Relaxed crystal structures

InVCl3 (R-3), relaxed in r2SCAN+rVV10:
{"group": "R-3", "cell": {"a": 6.261, "c": 23.316}, "sites": [["In", "6c", 0, 0, 0.137], ["V", "6c", 0, 0, 0.3331], ["Cl", "18f", 0.0013, 0.3561, 0.0608]]}

InVCl3 (P63cm), relaxed in r2SCAN+rVV10:
{"group": "P6_3cm", "cell": {"a": 11.866, "c": 5.935}, "sites": [["V", "2a", 0, 0, 0], ["V", "4b", "1/3", "2/3", 0.1141], ["In", "6c", 0.335, 0, 0.8191], ["Cl", "6c", 0.1655, 0, 0.2486], ["Cl", "12d", 0.4994, 0.6679, 0.365]]}

NiV9O15 (P-1), relaxed in r2SCAN+rVV10:
{"group": "P-1", "cell": {"a": 7.36, "b": 8.546, "c": 8.861, "alpha": 80.85, "beta": 72.97, "gamma": 67.31}, "sites": [["Ni", "2i", 0.1666, 0.2413, 0.2193], ["V", "2i", 0.0288, 0.16, 0.9821], ["V", "2i", 0.0706, 0.0366, 0.6141], ["V", "2i", 0.1252, 0.3611, 0.5775], ["V", "2i", 0.2209, 0.5635, 0.1839], ["V", "2i", 0.2743, 0.4429, 0.8201], ["V", "2i", 0.3298, 0.7585, 0.7876], ["V", "2i", 0.3743, 0.641, 0.4173], ["V", "2i", 0.4253, 0.96, 0.3822], ["V", "2i", 0.4823, 0.8368, 0.0117], ["O", "2i", 0.0768, 0.3378, 0.8238], ["O", "2i", 0.0879, 0.9852, 0.8361], ["O", "2i", 0.0947, 0.6742, 0.8413], ["O", "2i", 0.1115, 0.4187, 0.3623], ["O", "2i", 0.1119, 0.7279, 0.364], ["O", "2i", 0.1277, 0.0577, 0.376], ["O", "2i", 0.2757, 0.7389, 0.028], ["O", "2i", 0.2912, 0.0722, 0.03], ["O", "2i", 0.2909, 0.392, 0.0353], ["O", "2i", 0.3106, 0.1238, 0.5613], ["O", "2i", 0.3118, 0.8113, 0.5657], ["O", "2i", 0.3258, 0.4624, 0.5759], ["O", "2i", 0.4809, 0.1341, 0.2256], ["O", "2i", 0.4826, 0.4757, 0.2391], ["O", "2i", 0.4894, 0.787, 0.2367]]}

BaZnVF7 (P21/c), relaxed in r2SCAN+rVV10:
{"group": "P2_1/c", "cell": {"a": 5.529, "b": 9.857, "c": 9.483, "beta": 92.72}, "sites": [["Ba", "4e", 0.241, 0.1843, 0.0011], ["Zn", "4e", 0.1967, 0.6007, 0.8117], ["V", "4e", 0.3038, 0.6122, 0.189], ["F", "4e", 0.0178, 0.705, 0.245], ["F", "4e", 0.1144, 0.5425, 0.6236], ["F", "4e", 0.1336, 0.0553, 0.6256], ["F", "4e", 0.2452, 0.6942, 0.0024], ["F", "4e", 0.3907, 0.0573, 0.3804], ["F", "4e", 0.388, 0.5406, 0.3665], ["F", "4e", 0.4797, 0.719, 0.7518]]}

GdMn3V4O12 (Im-3), relaxed in r2SCAN+rVV10:
{"group": "Im-3", "cell": {"a": 7.399}, "sites": [["Gd", "2a", 0, 0, 0], ["Mn", "6b", 0, 0.5, 0.5], ["V", "8c", 0.25, 0.25, 0.25], ["O", "24g", 0, 0.1767, 0.3028]]}
